Relaxed structures from a DFT study of one Y atom on free-standing graphene with a single C vacancy

They can include metastable forms and reference structures, such as a clean host or a free molecule. Learned potentials proposed many of the starting structures, and made any amorphous part.

A slab (C71Y), relaxed in r2SCAN+rVV10:
72
Lattice="14.7285 0 0 -7.3642 12.7552 0 0 0 14" pbc="T T F"
C 1.223 6.378 5.847
C -1.232 7.795 5.816
C 1.223 7.794 5.808
C -2.459 8.502 5.849
C -0.005 8.504 5.799
C 2.45 8.502 5.835
C -0.005 9.92 5.807
C -1.231 10.63 5.845
C 1.222 10.628 5.836
C 7.36 0.001 5.871
C 7.361 1.416 5.897
C 6.132 2.126 5.927
C 8.591 2.124 5.924
C 6.134 3.542 5.921
C 8.589 3.542 5.92
C 4.905 4.249 5.928
C 9.818 4.249 5.928
C 7.36 4.251 5.907
C -2.459 5.671 5.887
C -0.004 5.672 5.89
C 2.452 5.671 5.88
C 4.906 5.668 5.894
C 7.362 5.667 5.917
C 9.816 5.668 5.9
C -1.231 6.379 5.853
C 3.679 6.377 5.868
C 6.135 6.379 5.92
C 8.587 6.378 5.924
C 11.042 6.377 5.88
C -3.684 7.792 5.884
C 3.677 7.792 5.868
C -2.458 9.92 5.885
C 2.448 9.919 5.87
C -1.229 12.046 5.879
C 1.222 12.045 5.871
C 4.914 -0.001 5.975
C 9.809 -0.001 5.963
C 4.908 1.416 6.002
C 9.816 1.415 5.996
C 3.679 3.545 6.005
C 11.045 3.543 6.003
C -0.004 4.263 6.025
C 2.456 4.261 5.978
C 12.267 4.258 5.979
C 6.131 7.792 5.99
C 8.59 7.792 5.994
C 4.901 8.494 5.959
C 9.819 8.496 5.973
C -3.679 10.625 6.014
C 3.669 10.624 6.002
C 3.673 2.123 6.109
C 11.05 2.121 6.107
C -1.236 3.56 6.097
C 1.231 3.562 6.096
C 7.359 8.509 6.095
C -4.903 9.906 6.081
C 4.893 9.904 6.073
C -3.668 12.044 6.085
C 3.661 12.042 6.078
C 2.465 1.426 6.33
C 12.259 1.422 6.337
C 7.358 9.903 6.315
C -6.11 10.608 6.346
C -1.229 2.167 6.38
C 1.225 2.171 6.376
C 6.094 10.604 6.358
C -4.88 12.738 6.353
C 4.87 12.73 6.369
C -6.033 11.983 6.626
C 0.001 1.551 6.671
C 6.018 11.973 6.661
Y -7.354 12.742 8.201

A slab (C71Y), relaxed in r2SCAN+rVV10:
72
Lattice="14.7285 0 0 -7.3642 12.7552 0 0 0 14" pbc="T T F"
C 1.664 1.713 5.84
Y 14.368 0.488 6.138
C 1.333 2.305 6.973
C 2.557 1.371 7.185
C -6.081 12.006 7.242
C 3.72 2.123 7.527
C -4.888 12.708 7.481
C 13.445 2.116 7.588
C 3.678 3.54 7.642
C 1.201 3.604 7.558
C -6.138 10.642 7.616
C -1.271 3.507 7.74
C -0.026 4.248 7.745
C 2.437 4.263 7.703
C 7.343 9.926 7.746
C 4.907 1.415 7.823
C 12.23 1.429 7.81
C 4.889 4.25 7.834
C 6.09 10.635 7.835
C -3.689 12.034 7.829
C 6.047 12.028 7.753
C 6.116 3.544 7.924
C 12.244 4.238 7.939
C -0.026 5.653 7.943
C 2.432 5.665 7.91
C 4.887 5.67 7.926
C 8.569 7.799 7.937
C 7.341 8.524 7.888
C -4.931 9.92 7.855
C -3.7 10.621 7.925
C -2.47 12.748 7.915
C 4.848 12.727 7.88
C 6.119 2.128 7.959
C 11.005 2.126 7.969
C 8.563 3.545 8.045
C 11.014 3.541 7.988
C 7.338 4.259 7.996
C 9.788 4.255 8.036
C -2.482 5.656 8.011
C 7.34 5.672 7.98
C 9.79 5.669 8.026
C -1.254 6.365 8.024
C 1.201 6.363 7.989
C 3.658 6.375 7.964
C 6.112 6.384 7.966
C 8.564 6.385 7.993
C 11.021 6.373 8.035
C -3.707 7.79 8.032
C 3.653 7.785 8.04
C 6.11 7.8 7.963
C 4.878 8.496 8.009
C 9.795 8.505 7.956
C 4.874 9.912 8.003
C 3.626 12.034 8.041
C 7.337 1.414 8.071
C 9.781 1.413 8.066
C 8.56 2.126 8.08
C -1.255 7.779 8.088
C 1.198 7.781 8.09
C -2.481 8.493 8.069
C -0.027 8.491 8.122
C 2.423 8.491 8.102
C -2.48 9.911 8.05
C -0.03 9.908 8.15
C 2.419 9.907 8.135
C -1.256 10.622 8.105
C 3.645 10.619 8.078
C -1.255 12.04 8.064
C 1.189 12.04 8.147
C 2.408 12.75 8.1
C -0.032 12.754 8.107
C 1.194 10.619 8.16

A slab (C71Y, net moment 1 μB), relaxed in r2SCAN+rVV10:
72
Lattice="14.7285 0 0 -7.3642 12.7552 0 0 0 14" pbc="T T F"
C 1.54 1.732 5.844
C 2.678 1.169 6.513
C 0.959 2.644 6.466
C -6.012 11.899 6.798
C -4.744 12.532 6.801
C 3.683 2.04 7.043
C 3.603 3.513 7.223
C 1.058 3.703 7.319
C -6.119 10.6 7.312
C -3.597 11.934 7.336
C 4.898 1.37 7.4
C 2.386 4.279 7.387
C 4.833 4.219 7.453
C -2.431 12.7 7.507
C 6.094 2.101 7.609
C 6.075 3.522 7.575
C 4.853 5.648 7.598
C -4.907 9.871 7.557
C 7.342 9.932 7.595
C -3.664 10.557 7.604
C 7.296 4.239 7.725
C 2.413 5.662 7.7
C 7.308 5.658 7.723
C 3.642 6.37 7.699
C 6.083 6.367 7.673
C 6.095 7.79 7.71
C 8.551 7.786 7.734
C 7.329 8.517 7.672
C 7.319 1.401 7.796
C 8.534 6.373 7.808
C 3.65 7.786 7.809
C 4.874 8.502 7.764
C 9.79 8.481 7.776
C 4.885 9.922 7.823
C 6.112 10.657 7.791
C -1.231 12.015 7.787
C 8.536 2.117 7.89
C 8.525 3.536 7.865
C -0.1 4.299 7.866
C 9.756 5.666 7.945
C 1.189 6.368 7.925
C 2.427 8.491 7.93
C -2.461 9.881 7.879
C -1.242 10.602 7.917
C 3.657 10.621 7.931
C -0.023 12.738 7.864
C 9.764 1.413 7.98
C 10.984 2.13 8.037
C 13.432 2.154 8.039
C -1.318 3.55 8.013
C 9.744 4.252 7.973
C -0.055 5.682 8.048
C 10.986 6.374 8.038
C -3.722 7.783 7.968
C 1.2 7.778 8.003
C -2.487 8.481 8.023
C -0.019 9.9 8.025
C 2.431 9.906 7.969
C 1.205 10.613 7.999
C 1.201 12.033 7.962
C 3.648 12.039 7.98
C 6.109 12.054 8.003
C 2.418 12.747 7.98
C 4.881 12.736 8.031
Y 0.556 0.761 8.145
C 12.226 1.441 8.06
C 10.973 3.547 8.055
C 12.193 4.264 8.091
C -2.519 5.675 8.121
C -1.263 7.784 8.122
C -0.028 8.487 8.08
C -1.283 6.38 8.156
